Relaxed structures: Fm-3m SrS(100) on Pnma ThS2(100)

2 cells of SrS(100) on 1 of ThS2(100), with [011] along [010]; the film is strained by +1.2% and +0.6% in the plane and −0.1% along its normal. The learned potential PET-MAD placed the film on the substrate, for up to three pairs of terminations. DFT then relaxed up to 6 Å on each side of the interface, with the rest of the substrate held and the rest of the film rigid, and the same atoms of each slab alone.

The interface (40 S, 12 Sr and 14 Th atoms), relaxed in r2SCAN+rVV10:
66
Lattice="4.2853 0 0 0 8.6242 0 0 0 56" pbc="T T F"
S 1.071 6.883 6.596
S 3.212 4.222 7.121
Th 3.212 7.221 8.193
Th 1.069 3.412 8.528
S 1.073 0.678 8.787
S 1.069 5.776 9.968
S 3.212 2.836 10.474
S 3.215 8.03 11.027
Th 1.072 1.033 11.853
Th 3.214 5.377 12.021
S 1.071 3.708 12.717
S 1.071 7.197 13.524
S 3.214 1.428 13.943
S 3.214 4.916 14.749
Th 1.071 3.29 15.545
Th 3.214 7.602 15.556
S 1.071 0.604 16.352
S 1.071 5.74 17.159
S 3.214 2.884 17.577
S 3.214 8.02 18.384
Th 1.071 1.022 19.179
Th 3.214 5.334 19.191
S 1.071 3.708 19.986
S 1.071 7.197 20.793
S 3.214 1.428 21.212
S 3.214 4.916 22.019
Th 1.071 3.29 22.814
Th 3.214 7.602 22.826
S 1.071 0.604 23.621
S 1.071 5.74 24.428
S 3.214 2.884 24.846
S 3.214 8.02 25.653
Th 1.071 1.051 26.385
Th 3.214 5.334 26.524
S 1.072 3.716 27.343
S 1.072 7.19 27.95
S 3.214 1.449 28.447
S 3.215 5.006 29.501
Th 3.214 7.698 29.882
Th 1.073 2.983 30.189
S 1.072 0.134 31.169
S 3.216 2.838 31.798
S 1.079 6.775 34.268
Sr 3.222 0.407 34.379
S 1.078 2.491 34.545
Sr 3.221 4.615 34.451
S 3.222 0.33 37.37
Sr 1.079 2.499 37.43
S 3.222 4.676 37.404
Sr 1.079 6.819 37.355
Sr 3.222 0.349 40.394
S 1.079 2.505 40.394
Sr 3.222 4.661 40.394
S 1.079 6.817 40.394
S 3.222 0.349 43.404
Sr 1.079 2.505 43.404
S 3.222 4.661 43.404
Sr 1.079 6.817 43.404
Sr 3.227 0.353 46.417
S 1.082 2.509 46.402
Sr 3.227 4.665 46.417
S 1.082 6.821 46.402
Sr 1.083 2.507 49.347
Sr 1.083 6.819 49.347
S 3.225 0.352 49.393
S 3.225 4.664 49.393

The strained slab of Fm-3m SrS(100) alone (12 S and 12 Sr atoms), relaxed in r2SCAN+rVV10:
24
Lattice="4.2853 0 0 0 8.6242 0 0 0 28" pbc="T T F"
S 1.083 2.544 6.507
S 1.083 6.856 6.507
Sr 3.226 0.387 6.552
Sr 3.226 4.699 6.552
S 3.222 0.389 9.496
Sr 1.08 2.543 9.48
S 3.222 4.701 9.496
Sr 1.08 6.856 9.48
Sr 3.222 0.386 12.494
S 1.079 2.542 12.494
Sr 3.222 4.698 12.494
S 1.079 6.854 12.494
S 3.222 0.386 15.504
Sr 1.079 2.542 15.504
S 3.222 4.698 15.504
Sr 1.079 6.854 15.504
Sr 3.227 0.39 18.517
S 1.082 2.546 18.502
Sr 3.227 4.702 18.517
S 1.082 6.858 18.502
Sr 1.083 2.544 21.447
Sr 1.083 6.856 21.447
S 3.225 0.389 21.493
S 3.225 4.701 21.493
